Relaxed structures: R-3m YOF(0001) on P63/mmc MoSe2(0001)

3 cells of YOF(0001) on 4 of MoSe2(0001), with [1-100] along [11-20]; the film is strained by +0.9% and +0.9% in the plane and −0.8% along its normal. The learned potential PET-MAD placed the film on the substrate, for up to three pairs of terminations. DFT then relaxed up to 6 Å on each side of the interface, with the rest of the substrate held and the rest of the film rigid, and the same atoms of each slab alone.

The interface (18 F, 16 Mo, 18 O, 32 Se and 18 Y atoms), relaxed in r2SCAN+rVV10:
102
Lattice="6.6199 0 0 -3.31 5.733 0 0 0 57.6" pbc="T T F"
Se 1.66 0.955 7.199
Se 4.97 0.955 7.199
Se 0.005 3.822 7.199
Se 3.315 3.822 7.199
Mo 0.003 1.91 8.853
Mo 3.313 1.91 8.853
Mo -1.652 4.777 8.853
Mo 1.658 4.777 8.853
Se 1.657 0.954 10.502
Se 4.967 0.954 10.502
Se 0.002 3.821 10.502
Se 3.312 3.821 10.502
Se 0 1.911 13.787
Se 3.31 1.911 13.787
Se -1.655 4.777 13.787
Se 1.655 4.777 13.787
Mo 1.655 0.956 15.446
Mo 4.965 0.956 15.446
Mo 0 3.822 15.446
Mo 3.31 3.822 15.446
Se 0 1.911 17.106
Se 3.31 1.911 17.106
Se -1.655 4.777 17.106
Se 1.655 4.777 17.106
Se 1.655 0.956 20.35
Se 4.965 0.956 20.35
Se 0 3.822 20.35
Se 3.31 3.822 20.35
Mo 0 1.911 22.009
Mo 3.31 1.911 22.009
Mo -1.655 4.777 22.009
Mo 1.655 4.777 22.009
Se 1.655 0.956 23.669
Se 4.965 0.956 23.669
Se 0 3.822 23.669
Se 3.31 3.822 23.669
Se 0 1.912 26.883
Se 3.314 1.902 26.882
Se -1.661 4.775 26.884
Se 1.653 4.771 26.885
Mo 4.972 0.947 28.539
Mo 1.653 0.953 28.537
Mo -0.005 3.822 28.542
Mo 3.307 3.814 28.539
Se 0.002 1.918 30.197
Se 3.32 1.895 30.183
Se -1.669 4.778 30.193
Se 1.653 4.768 30.202
F 6.096 0.567 33.056
F 2.765 2.512 33.084
F -0.5 4.391 33.066
Y 1.681 0.58 34.101
Y 4.996 2.491 34.101
Y 1.683 4.401 34.088
O 3.888 0.585 34.641
O 3.898 4.403 34.645
O 0.574 2.483 34.651
O 1.685 0.579 36.332
O 4.992 2.49 36.332
O 1.684 4.402 36.325
Y 3.891 0.579 36.878
Y 0.581 2.491 36.881
Y 3.889 4.401 36.879
F 6.097 0.579 37.908
F 2.786 2.491 37.908
F -0.522 4.401 37.908
F 3.89 0.579 39.274
F 0.58 2.49 39.274
F 3.89 4.401 39.274
Y 6.097 0.579 40.304
Y 2.787 2.49 40.304
Y -0.523 4.401 40.304
O 1.683 0.578 40.848
O 4.993 2.49 40.848
O 1.683 4.401 40.848
O 6.097 0.579 42.564
O 2.787 2.49 42.564
O -0.523 4.401 42.564
Y 1.684 0.579 43.108
Y 4.994 2.49 43.108
Y 1.684 4.401 43.108
F 3.89 0.578 44.138
F 0.58 2.489 44.138
F 3.89 4.4 44.138
F 1.683 0.579 45.501
F 4.994 2.49 45.501
F 1.683 4.401 45.501
Y 3.89 0.58 46.544
Y 0.58 2.491 46.544
Y 3.89 4.402 46.544
O 6.096 0.578 47.095
O 2.787 2.489 47.095
O -0.523 4.4 47.095
O 3.892 0.577 48.777
O 0.582 2.488 48.777
O 3.892 4.399 48.777
Y 6.098 0.577 49.336
Y 2.788 2.488 49.336
Y -0.522 4.399 49.336
F 1.686 0.579 50.378
F 4.996 2.49 50.378
F 1.686 4.401 50.378

The strained slab of R-3m YOF(0001) alone (18 F, 18 O and 18 Y atoms), relaxed in r2SCAN+rVV10:
54
Lattice="6.6199 0 0 -3.31 5.733 0 0 0 30.72" pbc="T T F"
F 6.098 0.577 6.703
F 2.788 2.489 6.704
F -0.522 4.4 6.704
Y 1.685 0.577 7.746
Y 4.995 2.488 7.747
Y 1.685 4.399 7.747
O 3.891 0.577 8.3
O 0.582 2.489 8.299
O 3.892 4.399 8.3
O 1.685 0.578 9.982
O 4.995 2.488 9.983
O 1.685 4.399 9.982
Y 3.891 0.578 10.534
Y 0.581 2.488 10.533
Y 3.891 4.399 10.534
F 6.098 0.577 11.567
F 2.788 2.489 11.567
F -0.522 4.4 11.567
F 3.892 0.577 12.938
F 0.582 2.488 12.938
F 3.892 4.399 12.938
Y 6.099 0.578 13.968
Y 2.789 2.489 13.968
Y -0.521 4.399 13.968
O 1.685 0.577 14.511
O 4.995 2.488 14.511
O 1.684 4.399 14.511
O 6.099 0.577 16.228
O 2.789 2.488 16.228
O -0.521 4.399 16.228
Y 1.686 0.577 16.771
Y 4.996 2.488 16.771
Y 1.686 4.399 16.771
F 3.892 0.576 17.802
F 0.582 2.487 17.802
F 3.892 4.398 17.802
F 1.685 0.577 19.165
F 4.995 2.488 19.165
F 1.685 4.399 19.165
Y 3.891 0.578 20.208
Y 0.582 2.489 20.208
Y 3.891 4.4 20.208
O 6.098 0.576 20.759
O 2.788 2.487 20.759
O -0.522 4.398 20.759
O 3.894 0.575 22.441
O 0.584 2.486 22.441
O 3.894 4.397 22.441
Y 6.099 0.575 23
Y 2.79 2.486 23
Y -0.52 4.397 23
F 1.687 0.577 24.041
F 4.997 2.488 24.041
F 1.687 4.399 24.041
